Relaxed structures from a DFT study of these cases:
- bis(ethylcyclopentadienyl)ruthenium adsorbed on a full inhibitor layer of 2,2,6,6-tetramethyl-3,5-heptanedione (enol) (bound by Hthd + OH* → C11H19O2* + H2O; 1.4 per nm²) on amorphous SiO2 with 4.1 OH per nm²
- the reaction O-H* + Ru(EtCp)2 → O-Ru(EtCp)* + EtCpH (Ru(EtCp)2 = bis(ethylcyclopentadienyl)ruthenium) at a full inhibitor layer of 2,2,6,6-tetramethyl-3,5-heptanedione (enol) (bound by Hthd + OH* → C11H19O2* + H2O; 1.4 per nm²) on amorphous SiO2 with 4.1 OH per nm²
- the reaction [C11H19O2]* + Ru(EtCp)2 → EtCp* + [C11H19O2]Ru(EtCp) (Ru(EtCp)2 = bis(ethylcyclopentadienyl)ruthenium) at a full inhibitor layer of 2,2,6,6-tetramethyl-3,5-heptanedione (enol) (bound by Hthd + OH* → C11H19O2* + H2O; 1.4 per nm²) on amorphous SiO2 with 4.1 OH per nm²
- bis(ethylcyclopentadienyl)ruthenium adsorbed on a full inhibitor layer of 2,2,6,6-tetramethyl-3,5-heptanedione (enol) (bound by Hthd + OH* → C11H19O2* + H2O; 1.4 per nm²), less one molecule per cell, on amorphous SiO2 with 4.1 OH per nm²
- the reaction O-H* + Ru(EtCp)2 → O-Ru(EtCp)* + EtCpH (Ru(EtCp)2 = bis(ethylcyclopentadienyl)ruthenium) at a full inhibitor layer of 2,2,6,6-tetramethyl-3,5-heptanedione (enol) (bound by Hthd + OH* → C11H19O2* + H2O; 1.4 per nm²), less one molecule per cell, on amorphous SiO2 with 4.1 OH per nm²
- the reaction [C11H19O2]* + Ru(EtCp)2 → EtCp* + [C11H19O2]Ru(EtCp)* (Ru(EtCp)2 = bis(ethylcyclopentadienyl)ruthenium) at a full inhibitor layer of 2,2,6,6-tetramethyl-3,5-heptanedione (enol) (bound by Hthd + OH* → C11H19O2* + H2O; 1.4 per nm²), less one molecule per cell, on amorphous SiO2 with 4.1 OH per nm²

They can include metastable forms and reference structures, such as a clean host or a free molecule. Learned potentials proposed many of the starting structures, and made any amorphous part.

A slab (C22H48O62Si29), relaxed in r2SCAN+rVV10 with the first 34 atoms held:
161
Lattice="12.0481 0 0 -0.1842 12.0409 0 0 0 30" pbc="T T F"
H 6.495 8.504 6
H 1.397 2.37 6.221
H 5.891 4.253 6.189
H 11.44 11.547 6.235
O 0.269 11.591 6.618
O 0.771 2.226 6.933
O 8.161 3.645 7.092
H 10.633 4.226 7.212
Si 6.606 3.958 7.436
Si 6.571 8.685 7.449
Si 0.771 0.764 7.654
O 7.192 10.182 7.744
H 2.94 4.14 7.884
Si 9.444 3.98 8.027
O 5.941 2.668 8.148
O 7.549 7.546 8.092
O 5.076 8.57 8.086
O 2.237 0.405 8.21
O 6.488 5.182 8.481
O 9.145 0.083 8.704
O 11.695 0.874 8.784
O 9.067 5.368 8.81
O 3.884 10.753 8.875
O 9.703 2.679 8.951
Si 7.654 6.183 8.968
Si 7.948 10.878 9.001
Si 3.326 0.06 9.346
Si 10.2 1.178 9.301
Si 4.285 9.267 9.312
O 8.806 9.659 9.647
O 2.968 8.441 9.835
O 6.863 11.426 10.101
O 5.329 9.28 10.562
O 2.308 11.819 10.685
Si 2.997 4.294 9.339
O 3.006 5.889 9.487
O 4.479 1.158 9.663
Si 5.364 2.515 9.665
O 4.365 3.732 9.994
O 1.774 3.614 10.166
O 7.319 6.468 10.52
Si 2.848 7.028 10.59
O 6.559 2.64 10.774
O 10.321 1.058 10.895
Si 9.194 9.499 11.22
O 1.414 6.8 11.32
O 10.669 10.053 11.479
O 11.74 3.185 11.639
O 4.133 7.043 11.596
Si 1.304 3.307 11.692
O 9.022 7.985 11.734
Si 7.086 11.494 11.709
O 9.075 3.139 11.882
Si 4.98 8.404 11.923
Si 10.47 2.241 11.993
Si 7.596 2.431 12.006
Si 7.684 7.096 11.957
Si 2.02 0.308 12.127
O 7.94 0.863 12.053
O 8.154 10.362 12.112
O 2.029 1.938 12.212
O 0.328 11.86 12.325
O 6.417 7.963 12.52
O 1.702 4.576 12.661
O 5.838 11.361 12.733
Si 1.182 6.121 12.782
Si 11.456 10.625 12.768
O 4.008 9.265 12.886
O 8.018 5.96 13.033
O 0.338 9.37 13.212
O 2.752 11.629 13.256
O 10.682 1.643 13.437
O 11.729 6.125 13.406
O 7.034 2.804 13.477
H 9.236 3.886 13.645
O 1.95 7.186 13.767
O 10.46 11.189 13.917
Si 3.376 10.302 13.957
H 5.093 5.604 14.206
Si 1.151 8.515 14.317
Si 5.932 11.367 14.39
O 9.218 4.249 14.545
Si 8.562 5.732 14.544
H 7.984 10.432 14.55
Si 10.292 0.593 14.684
O 8.762 1.155 14.839
O 6.2 0.832 14.947
H 2.592 1.478 14.875
Si 7.364 1.954 14.859
Si 11.289 6.547 14.941
O 9.691 6.841 14.904
O 2.273 9.534 14.882
O 7.093 10.377 14.91
H 1.4 2.785 15.044
H 3.528 5.409 15.002
O 4.54 10.776 14.954
C 4.605 5.293 15.129
H 5.536 7.908 15.128
H 4.829 4.237 15.295
O 0.042 7.926 15.346
O 7.222 5.958 15.439
O 11.589 1.275 15.591
C 2.156 2.199 15.566
H 3.876 7.847 15.744
H 2.951 2.873 15.889
O 11.688 5.42 16.021
C 4.917 7.638 15.985
O 7.221 2.888 16.168
O 9.72 11.581 16.18
H 7.972 3.483 16.297
C 5.062 6.147 16.326
C 0.358 0.678 16.416
H 10.926 5.042 16.497
H 9.439 8.583 16.506
C 6.529 5.879 16.564
C 1.569 1.501 16.797
H 5.21 8.271 16.826
H 2.783 11.866 16.845
H 8.166 9.731 16.927
C 10.58 11.06 16.962
C -0.135 11.503 16.991
O 9.208 5.011 17.065
H 0.321 3.219 17.282
H 3.149 5.967 17.281
C 9.002 9.159 17.322
C 2.65 0.659 17.474
C 4.198 5.808 17.539
H 0.579 11.026 17.638
H 3.526 1.287 17.65
C 1.049 2.576 17.774
H 4.32 4.762 17.832
C 7.074 5.626 17.786
H 11.707 8.669 17.844
C 8.437 5.248 18.012
C 10.043 10.069 17.98
H 1.888 3.198 18.094
H 8.619 8.454 18.065
H 2.323 0.268 18.44
H 4.426 6.443 18.399
H 6.404 5.646 18.63
C 11.152 9.221 18.605
H 8.559 11.522 18.635
H 0.597 2.121 18.659
H 10.746 4.007 18.886
H 10.927 5.751 19.063
C 9.358 10.919 19.068
H 11.853 9.819 19.191
H 8.508 2.887 19.266
H 10.701 8.496 19.285
C 8.911 5.023 19.449
C 10.429 4.869 19.472
H 10.071 11.58 19.566
H 8.923 10.254 19.818
C 8.254 3.717 19.929
H 7.167 3.8 19.965
H 8.927 7.124 20.026
C 8.494 6.181 20.363
H 7.412 6.304 20.412
H 10.768 4.727 20.501
H 8.614 3.479 20.933
H 8.853 5.988 21.376

A slab (C36H66O62RuSi29), relaxed in r2SCAN+rVV10 with the first 34 atoms held:
194
Lattice="12.0481 0 0 -0.1842 12.0409 0 0 0 30" pbc="T T F"
H 6.495 8.504 6
H 1.397 2.37 6.221
H 5.891 4.253 6.189
H 11.44 11.547 6.236
O 0.269 11.591 6.618
O 0.771 2.226 6.933
O 8.161 3.645 7.092
H 10.633 4.226 7.212
Si 6.606 3.958 7.436
Si 6.571 8.685 7.449
Si 0.771 0.764 7.654
O 7.192 10.182 7.744
H 2.94 4.14 7.884
Si 9.444 3.98 8.027
O 5.941 2.668 8.148
O 7.549 7.546 8.092
O 5.076 8.57 8.086
O 2.237 0.405 8.21
O 6.488 5.182 8.481
O 9.145 0.083 8.704
O 11.695 0.874 8.784
O 9.067 5.368 8.81
O 3.884 10.753 8.875
O 9.703 2.679 8.951
Si 7.654 6.183 8.968
Si 7.948 10.878 9.001
Si 3.326 0.06 9.346
Si 10.2 1.178 9.301
Si 4.285 9.267 9.312
O 8.806 9.659 9.647
O 2.968 8.441 9.835
O 6.863 11.426 10.101
O 5.329 9.28 10.562
O 2.308 11.819 10.685
Si 2.995 4.287 9.338
O 3.029 5.885 9.466
O 4.481 1.155 9.662
Si 5.371 2.511 9.679
O 4.358 3.722 9.997
O 1.761 3.624 10.172
O 7.335 6.439 10.543
Si 2.859 7.019 10.57
O 6.522 2.637 10.84
O 10.29 1.053 10.897
Si 9.207 9.472 11.21
O 1.413 6.787 11.266
O 10.713 9.975 11.409
O 11.712 3.162 11.649
O 4.133 7.034 11.59
Si 1.274 3.303 11.69
Si 7.102 11.472 11.713
O 9.007 7.964 11.754
O 9.04 3.142 11.885
Si 4.951 8.418 11.909
Si 10.423 2.238 11.997
Si 7.648 7.109 11.98
Si 2.006 0.316 12.117
O 7.896 0.857 12.106
Si 7.567 2.428 12.081
O 8.209 10.377 12.087
O 2.013 1.946 12.226
O 0.306 11.875 12.267
O 6.399 8.019 12.491
O 1.644 4.577 12.663
Si 1.141 6.129 12.723
Si 11.472 10.603 12.685
O 5.847 11.262 12.714
O 3.925 9.278 12.811
O 7.846 6.035 13.175
O 0.398 9.392 13.156
O 11.657 6.202 13.264
O 2.718 11.633 13.257
O 10.603 1.638 13.451
O 7.11 2.826 13.584
O 1.922 7.161 13.729
H 9.122 3.898 13.815
O 10.436 11.15 13.792
Si 3.357 10.299 13.928
H 5.901 5.205 14.025
H 4.171 5.057 14.243
Si 1.162 8.514 14.274
Si 5.948 11.343 14.365
Si 10.219 0.491 14.612
O 9.233 4.38 14.649
Si 8.489 5.825 14.646
H 4.108 7.488 14.572
H 5.843 7.826 14.74
C 5.128 5.038 14.769
Si 11.251 6.598 14.813
O 9.672 6.917 14.85
O 6.164 0.82 14.873
O 8.728 1.081 14.919
O 2.285 9.506 14.874
O 7.131 10.407 14.917
O 4.55 10.727 14.904
Si 7.339 1.952 15.004
H 5.277 4.046 15.197
H 2.663 0.756 15.264
C 4.946 7.505 15.267
O 0.021 7.939 15.274
H 7.928 10.767 15.329
H 1.257 2.845 15.43
O 11.519 1.094 15.57
H 11.265 4.592 15.706
O 11.705 5.437 15.848
C 5.105 6.102 15.868
H 9.074 8.874 15.929
O 7.546 6 15.965
H 4.741 8.239 16.049
O 9.651 11.321 16.033
H 3.008 5.7 16.091
C 2.666 0.641 16.347
O 7.192 2.819 16.31
H 9.84 2.954 16.255
C 0.235 0.48 16.421
C 1.33 2.74 16.513
H 2.559 11.62 16.583
H 3.553 1.144 16.723
C 3.877 5.812 16.743
C 6.41 6.167 16.651
H 2.236 3.252 16.842
C 10.521 10.755 16.784
C 1.406 1.279 16.944
C 11.829 11.241 16.873
H 5.362 11.905 16.94
H 0.479 3.244 16.974
C 8.879 8.931 16.996
H 5.137 2.532 17.137
H 7.907 9.409 17.127
C 9.829 2.871 17.328
H 3.997 4.885 17.308
H 3.644 6.622 17.437
H 8.823 7.919 17.377
H 11.614 8.263 17.45
H 0.481 10.757 17.533
H 10.016 0.68 17.664
C 9.99 9.699 17.724
H 9.521 5.004 17.95
C 6.363 6.53 17.966
C 5.608 11.83 17.995
C 9.885 1.661 18.061
H 6.497 11.197 18.074
C 5.178 2.342 18.21
C 9.612 3.963 18.211
Ru 7.894 2.56 18.341
H 5.348 6.671 18.3
C 11.074 8.757 18.254
H 4.144 10.244 18.253
C 1.406 1.215 18.481
C 6.055 1.15 18.541
H 4.149 2.217 18.586
H 8.621 11.157 18.624
C 4.435 11.179 18.737
H 3.57 11.839 18.737
H 1.547 0.202 18.858
H 0.464 1.602 18.877
H 2.214 1.837 18.87
H 5.721 4.453 18.889
O 8.539 6.567 18.939
H 10.589 7.993 18.863
H 11.794 9.282 18.887
C 9.4 10.457 18.932
C 5.938 3.401 18.952
C 7.33 6.759 19.018
C 9.68 2.002 19.428
H 5.179 8.505 19.383
C 9.527 3.425 19.534
H 10.177 11.004 19.473
H 6.704 9.36 19.588
H 8.961 9.725 19.61
C 6.712 1.402 19.758
H 4.693 10.97 19.777
C 6.624 2.806 20.035
C 6.029 8.637 20.051
H 10.947 5.671 20.248
H 9.67 1.314 20.262
H 4.865 6.167 20.308
C 6.739 7.313 20.345
H 7.209 0.662 20.371
H 8.653 4.923 20.748
C 9.466 4.201 20.806
H 7.025 3.299 20.908
H 8.65 8.177 20.936
C 5.726 6.337 20.957
H 5.656 9.067 20.985
H 11.623 4.268 21.088
C 10.774 4.954 21.052
H 6.183 5.37 21.173
C 7.856 7.563 21.357
H 9.257 3.521 21.638
H 8.314 6.633 21.693
H 5.354 6.749 21.899
H 10.734 5.5 21.996
H 7.445 8.071 22.232

A slab (C29H56O62RuSi29), relaxed in r2SCAN+rVV10 with the first 34 atoms held:
177
Lattice="12.0481 0 0 -0.1842 12.0409 0 0 0 30" pbc="T T F"
H 6.495 8.504 6
H 1.397 2.37 6.221
H 5.891 4.253 6.189
H 11.44 11.547 6.236
O 0.269 11.591 6.618
O 0.771 2.226 6.933
O 8.161 3.645 7.092
H 10.633 4.226 7.212
Si 6.606 3.958 7.436
Si 6.571 8.685 7.449
Si 0.771 0.764 7.654
O 7.192 10.182 7.744
H 2.94 4.14 7.884
Si 9.444 3.98 8.027
O 5.941 2.668 8.148
O 7.549 7.546 8.092
O 5.076 8.57 8.086
O 2.237 0.405 8.21
O 6.488 5.182 8.481
O 9.145 0.083 8.704
O 11.695 0.874 8.784
O 9.067 5.368 8.81
O 3.884 10.753 8.875
O 9.703 2.679 8.951
Si 7.654 6.183 8.968
Si 7.948 10.878 9.001
Si 3.326 0.06 9.346
Si 10.2 1.178 9.301
Si 4.285 9.267 9.312
O 8.806 9.659 9.647
O 2.968 8.441 9.835
O 6.863 11.426 10.101
O 5.329 9.28 10.562
O 2.308 11.819 10.685
Si 3.008 4.283 9.344
O 3.028 5.88 9.484
O 4.482 1.156 9.663
Si 5.382 2.505 9.683
O 4.377 3.722 10.002
O 1.781 3.609 10.18
O 7.313 6.455 10.52
Si 2.845 7.024 10.576
O 6.547 2.614 10.839
O 10.315 1.034 10.896
Si 9.2 9.475 11.206
O 1.389 6.792 11.26
O 10.704 9.987 11.398
O 11.726 3.137 11.648
O 4.115 7.051 11.599
Si 1.284 3.293 11.695
O 9.028 7.959 11.728
Si 7.098 11.475 11.719
O 9.082 3.114 11.909
Si 7.673 7.101 11.948
Si 4.97 8.413 11.913
Si 10.459 2.196 12.014
Si 2.009 0.305 12.127
O 7.968 0.836 12.082
Si 7.606 2.399 12.071
O 8.167 10.339 12.086
O 2.019 1.937 12.238
O 0.309 11.857 12.284
O 6.415 7.982 12.49
O 1.609 4.585 12.659
Si 1.087 6.132 12.713
Si 11.46 10.589 12.684
O 5.848 11.373 12.748
O 3.979 9.298 12.829
O 7.955 5.96 13.046
O 0.368 9.375 13.171
H 4.163 5.199 13.319
O 11.604 6.213 13.267
O 2.713 11.627 13.275
H 5.916 5.157 13.396
O 10.668 1.598 13.473
O 7.142 2.771 13.573
H 9.268 3.847 13.724
O 1.874 7.15 13.722
O 10.391 11.101 13.78
C 5.01 4.93 13.947
Si 3.373 10.298 13.945
H 4.98 3.855 14.124
Si 1.136 8.502 14.288
H 3.996 7.402 14.358
Si 5.959 11.388 14.41
Si 8.487 5.721 14.55
Si 10.25 0.442 14.615
O 9.325 4.326 14.567
H 5.724 7.637 14.702
Si 11.203 6.582 14.829
O 9.603 6.854 14.921
O 2.289 9.479 14.861
O 7.122 10.382 14.862
O 4.55 10.77 14.923
O 6.255 0.832 15.022
O 8.807 1.11 14.984
Si 7.416 1.993 15.03
C 4.793 7.206 15.067
H 2.814 5.153 15.204
C 4.898 5.685 15.271
O -0.014 7.921 15.288
H 7.94 10.667 15.296
H 1.603 2.275 15.396
O 11.61 0.819 15.574
H 2.766 0.11 15.705
H 11.132 4.601 15.692
O 7.318 5.815 15.666
O 11.668 5.393 15.834
C 3.615 5.185 15.941
H 4.544 7.698 16.011
O 9.518 11.153 16.033
O 7.305 3.002 16.25
C 6.103 5.53 16.169
H 3.761 4.175 16.321
H 8.66 8.527 16.294
H 10.735 2.617 16.429
C 1.575 2.331 16.485
C 0.146 0.252 16.6
C 2.611 0.106 16.781
H 2.532 2.722 16.826
H 0.806 3.045 16.777
H 3.276 5.83 16.755
C 10.242 10.659 16.952
C 1.383 0.959 17.126
H 7.583 9.634 17.147
H 2.334 11.114 17.119
H 3.5 0.548 17.237
C 11.536 11.151 17.199
C 8.421 8.948 17.268
C 10.334 2.605 17.427
H 9.079 0.74 17.472
C 5.911 5.445 17.512
H 11.158 8.133 17.452
Ru 8.543 3.468 17.849
H 4.885 5.37 17.829
H 8.102 8.127 17.911
C 9.631 9.633 17.9
C 9.471 1.6 17.982
H 0.057 10.73 18.012
H 11.156 4.507 18.296
C 10.667 8.579 18.315
C 10.559 3.617 18.433
O 8.094 5.49 18.397
C 6.86 5.7 18.534
C 1.287 1.117 18.654
H 0.369 1.63 18.947
H 10.152 7.787 18.861
H 8.362 11.089 18.926
H 2.138 1.71 18.994
H 4.453 7.097 19.026
H 5.81 8.222 18.981
H 11.435 8.989 18.974
H 1.327 0.155 19.166
C 9.173 10.397 19.159
C 9.111 2.051 19.292
C 9.826 3.259 19.601
C 5.337 7.431 19.568
H 9.99 10.96 19.614
C 6.323 6.287 19.847
H 8.801 9.675 19.89
H 8.422 1.552 19.961
H 4.753 4.771 20.035
H 10.237 5.933 20.143
H 8.048 7.567 20.163
H 5.006 7.862 20.516
C 5.604 5.155 20.601
H 11.673 5.075 20.706
C 7.464 6.821 20.705
H 6.285 4.324 20.795
C 9.833 3.956 20.921
C 10.617 5.261 20.913
H 8.142 6.028 21.007
H 8.802 4.125 21.25
H 5.234 5.529 21.559
H 7.057 7.29 21.604
H 10.268 3.275 21.664
H 10.548 5.769 21.876

A slab (C25H48O61RuSi29), relaxed in r2SCAN+rVV10 with the first 34 atoms held:
164
Lattice="12.0481 0 0 -0.1842 12.0409 0 0 0 30" pbc="T T F"
H 6.495 8.504 6
H 1.397 2.37 6.221
H 5.891 4.253 6.189
H 11.44 11.547 6.235
O 0.269 11.591 6.618
O 0.771 2.226 6.933
O 8.161 3.645 7.092
H 10.633 4.226 7.212
Si 6.606 3.958 7.436
Si 6.571 8.685 7.449
Si 0.771 0.764 7.654
O 7.192 10.182 7.744
H 2.94 4.14 7.884
Si 9.444 3.98 8.027
O 5.941 2.668 8.148
O 7.549 7.546 8.092
O 5.076 8.57 8.086
O 2.237 0.405 8.21
O 6.488 5.182 8.481
O 9.145 0.083 8.704
O 11.695 0.874 8.784
O 9.067 5.368 8.81
O 3.884 10.753 8.875
O 9.703 2.679 8.951
Si 7.654 6.183 8.968
Si 7.948 10.878 9.001
Si 3.326 0.06 9.346
Si 10.2 1.178 9.301
Si 4.285 9.267 9.312
O 8.806 9.659 9.647
O 2.968 8.441 9.835
O 6.863 11.426 10.101
O 5.329 9.28 10.562
O 2.308 11.819 10.685
Si 3.005 4.287 9.335
O 3.035 5.886 9.449
O 4.477 1.156 9.662
Si 5.367 2.511 9.664
O 4.368 3.727 9.997
O 1.783 3.614 10.172
O 7.323 6.42 10.537
Si 2.865 7.013 10.559
O 6.557 2.632 10.769
O 10.325 1.062 10.9
Si 9.208 9.487 11.215
O 1.419 6.766 11.256
O 10.691 10.015 11.502
O 11.732 3.196 11.631
O 4.142 7.027 11.573
Si 1.295 3.295 11.69
O 9.013 7.967 11.708
Si 7.102 11.482 11.714
O 9.061 3.14 11.83
Si 4.969 8.4 11.909
Si 10.447 2.268 11.989
Si 7.596 2.449 12.004
Si 7.667 7.095 11.955
Si 2.027 0.286 12.139
O 7.903 0.868 12.09
O 8.189 10.37 12.095
O 1.999 1.919 12.226
O 0.359 11.788 12.38
O 6.416 8.001 12.487
O 1.691 4.567 12.664
Si 1.194 6.123 12.728
O 5.866 11.274 12.748
Si 11.433 10.592 12.817
O 3.983 9.236 12.874
O 7.947 6.064 13.169
O 2.8 11.624 13.25
O 11.725 6.141 13.322
O 0.234 9.314 13.348
O 10.695 1.673 13.441
O 7.017 2.851 13.462
O 1.97 7.193 13.689
O 10.418 11.212 13.921
Si 3.386 10.28 13.953
H 4.264 5.775 14.33
Si 1.179 8.467 14.356
Si 5.958 11.324 14.395
Si 10.227 0.616 14.645
H 4.127 4.038 14.603
Si 8.244 6.521 14.707
O 9.726 7.202 14.733
O 8.743 1.271 14.844
Si 7.298 1.996 14.839
Si 11.21 6.607 14.803
O 6.215 0.793 14.924
O 2.272 9.532 14.874
O 7.157 10.372 14.938
O 4.572 10.709 14.948
H 7.114 8.461 15.039
H 2.347 0.94 15.13
C 4.208 5.005 15.103
H 1.501 2.488 15.197
O 7.146 7.526 15.306
H 7.953 10.767 15.34
H 2.1 5.264 15.439
O 0.16 7.751 15.409
H 11.748 4.584 15.644
O 11.473 1.183 15.665
H 5.144 5.023 15.666
O 8.302 5.216 15.686
C 2.096 1.781 15.777
O 11.12 5.297 15.788
H 9.213 4.972 15.92
H 4.83 7.609 15.882
H 7.393 3.839 16.032
C 3.026 5.246 16.032
H 3.03 2.264 16.066
O 7.065 2.923 16.125
O 9.443 11.515 16.13
H 8.898 8.834 16.548
C 0.075 0.603 16.646
C 4.048 7.584 16.625
H 2.917 4.409 16.725
C 3.123 6.509 16.828
C 1.361 1.3 17.033
C 10.111 11.139 17.144
H 2.323 11.501 17.284
C 11.432 11.578 17.346
H 0.276 3.173 17.365
H 10.42 8.455 17.363
H 7.388 10.681 17.446
H 5.092 3.513 17.545
C 9.403 8.825 17.51
C 3.787 8.597 17.596
H 4.317 9.534 17.684
C 2.292 0.382 17.83
C 0.951 2.504 17.903
H 6.946 5.633 17.912
C 2.29 6.872 17.938
H 3.237 0.901 17.999
C 9.415 10.227 18.139
H 1.84 3.07 18.186
H 8.87 8.134 18.167
H -0.044 11.178 18.164
H 1.478 6.277 18.334
C 2.695 8.16 18.407
C 7.979 10.726 18.358
C 4.996 3.498 18.633
Ru 4.356 6.755 18.612
H 7.97 11.755 18.725
H 1.882 0.122 18.808
H 5.726 1.455 18.765
H 0.447 2.175 18.814
C 6.289 5.772 18.759
H 6.977 2.682 18.944
H 3.961 3.228 18.868
H 7.492 10.094 19.102
C 5.944 2.436 19.194
C 5.273 4.857 19.19
H 2.259 8.702 19.233
H 11.13 9.718 19.4
C 10.139 10.168 19.486
C 6.274 6.906 19.63
H 6.919 7.768 19.561
H 10.238 11.157 19.938
H 9.559 9.542 20.167
H 5.859 2.368 20.281
C 4.636 5.442 20.332
C 5.248 6.703 20.603
H 3.829 4.993 20.893
H 4.988 7.379 21.403

A slab (C25H48O61RuSi29), relaxed in r2SCAN+rVV10 with the first 34 atoms held:
164
Lattice="12.0481 0 0 -0.1842 12.0409 0 0 0 30" pbc="T T F"
H 6.495 8.504 6
H 1.397 2.37 6.221
H 5.891 4.253 6.189
H 11.44 11.547 6.236
O 0.269 11.591 6.618
O 0.771 2.226 6.933
O 8.161 3.645 7.092
H 10.633 4.226 7.212
Si 6.606 3.958 7.436
Si 6.571 8.685 7.449
Si 0.771 0.764 7.654
O 7.192 10.182 7.744
H 2.94 4.14 7.884
Si 9.444 3.98 8.027
O 5.941 2.668 8.148
O 7.549 7.546 8.092
O 5.076 8.57 8.086
O 2.237 0.405 8.21
O 6.488 5.182 8.481
O 9.145 0.083 8.704
O 11.695 0.874 8.784
O 9.067 5.368 8.81
O 3.884 10.753 8.875
O 9.703 2.679 8.951
Si 7.654 6.183 8.968
Si 7.948 10.878 9.001
Si 3.326 0.06 9.346
Si 10.2 1.178 9.301
Si 4.285 9.267 9.312
O 8.806 9.659 9.647
O 2.968 8.441 9.835
O 6.863 11.426 10.101
O 5.329 9.28 10.562
O 2.308 11.819 10.685
Si 2.999 4.286 9.335
O 3.018 5.885 9.453
O 4.476 1.158 9.662
Si 5.365 2.513 9.665
O 4.365 3.73 9.995
O 1.779 3.608 10.172
O 7.334 6.416 10.542
Si 2.86 7.015 10.563
O 6.552 2.634 10.773
O 10.329 1.065 10.9
Si 9.21 9.49 11.215
O 1.419 6.773 11.274
O 10.695 10.016 11.501
O 11.734 3.198 11.645
O 4.145 7.024 11.568
Si 1.297 3.295 11.693
O 9.019 7.971 11.71
Si 7.102 11.485 11.713
O 9.06 3.145 11.82
Si 4.973 8.395 11.905
Si 10.444 2.272 11.989
Si 7.598 2.451 12.003
Si 7.676 7.096 11.961
Si 2.029 0.285 12.138
O 7.907 0.87 12.089
O 8.188 10.373 12.092
O 1.999 1.917 12.225
O 0.366 11.781 12.398
O 6.419 7.998 12.486
O 1.705 4.566 12.662
Si 1.206 6.121 12.745
O 5.857 11.288 12.737
Si 11.434 10.584 12.823
O 3.989 9.228 12.873
O 7.962 6.089 13.194
O 2.817 11.624 13.234
O 10.671 1.671 13.443
O 11.748 6.13 13.366
O 0.231 9.303 13.357
O 7.031 2.856 13.465
O 1.989 7.192 13.702
Si 3.398 10.283 13.943
O 10.407 11.204 13.916
H 4.442 5.965 14.257
H 4.538 4.207 14.371
Si 1.193 8.469 14.361
Si 5.955 11.342 14.384
Si 10.207 0.606 14.635
Si 8.265 6.555 14.729
Si 7.292 2 14.845
Si 11.241 6.61 14.848
O 9.758 7.21 14.764
O 6.193 0.811 14.918
H 2.296 0.936 14.948
O 8.725 1.247 14.865
O 2.281 9.544 14.866
O 7.176 10.406 14.889
O 4.578 10.711 14.944
C 4.504 5.128 14.955
H 7.165 8.519 15.011
H 1.423 2.454 15.175
H 2.392 5.061 15.336
O 7.201 7.598 15.326
O 0.197 7.757 15.436
H 7.916 10.789 15.396
H 5.439 5.217 15.512
O 11.425 1.141 15.688
C 2.064 1.72 15.665
O 8.289 5.252 15.714
H 3.005 2.199 15.94
H 11.865 4.712 15.913
C 3.325 5.126 15.916
O 11.131 5.33 15.861
H 4.641 7.803 15.874
H 7.388 3.851 16.022
H 9.186 5.008 15.99
O 7.063 2.935 16.128
O 9.415 11.457 16.144
C 0.109 0.45 16.537
H 3.35 4.226 16.536
C 3.926 7.571 16.649
C 3.255 6.317 16.817
C 1.407 1.128 16.915
C 10.165 10.975 17.042
H 2.354 11.309 16.957
H 9.902 8.229 17.061
H 7.739 9.45 17.11
C 11.53 11.334 17.121
H 0.314 2.943 17.446
C 2.382 0.153 17.578
H 3.346 0.645 17.705
C 3.523 8.445 17.704
H 3.861 9.461 17.84
H 0.119 10.83 17.827
C 1.039 2.26 17.894
H 6.432 4.571 17.987
C 2.438 6.425 17.99
H 7.332 7.105 17.998
C 10.171 8.686 18.013
C 8.044 10.011 17.992
H 7.588 11.002 17.951
H 11.26 8.697 18.089
C 9.562 10.093 18.124
H 1.936 2.824 18.153
H 4.176 3.168 18.296
H 1.795 5.649 18.381
C 2.599 7.738 18.535
Ru 4.522 6.716 18.56
H 1.856 11.873 18.564
C 6.197 5.322 18.726
C 6.685 6.665 18.742
H 0.605 1.86 18.813
H 9.774 8.064 18.819
H 5.669 2.483 18.912
H 7.644 9.487 18.86
C 4.662 2.79 19.199
H 2.111 8.123 19.418
H 4.123 1.905 19.539
C 9.907 10.699 19.497
H 9.52 11.716 19.587
H 10.981 10.721 19.682
C 5.337 5.136 19.855
C 6.131 7.317 19.888
H 6.296 8.34 20.189
C 4.688 3.857 20.284
H 9.444 10.088 20.275
H 3.672 4.07 20.631
C 5.297 6.376 20.567
H 5.23 3.467 21.155
H 4.74 6.56 21.475
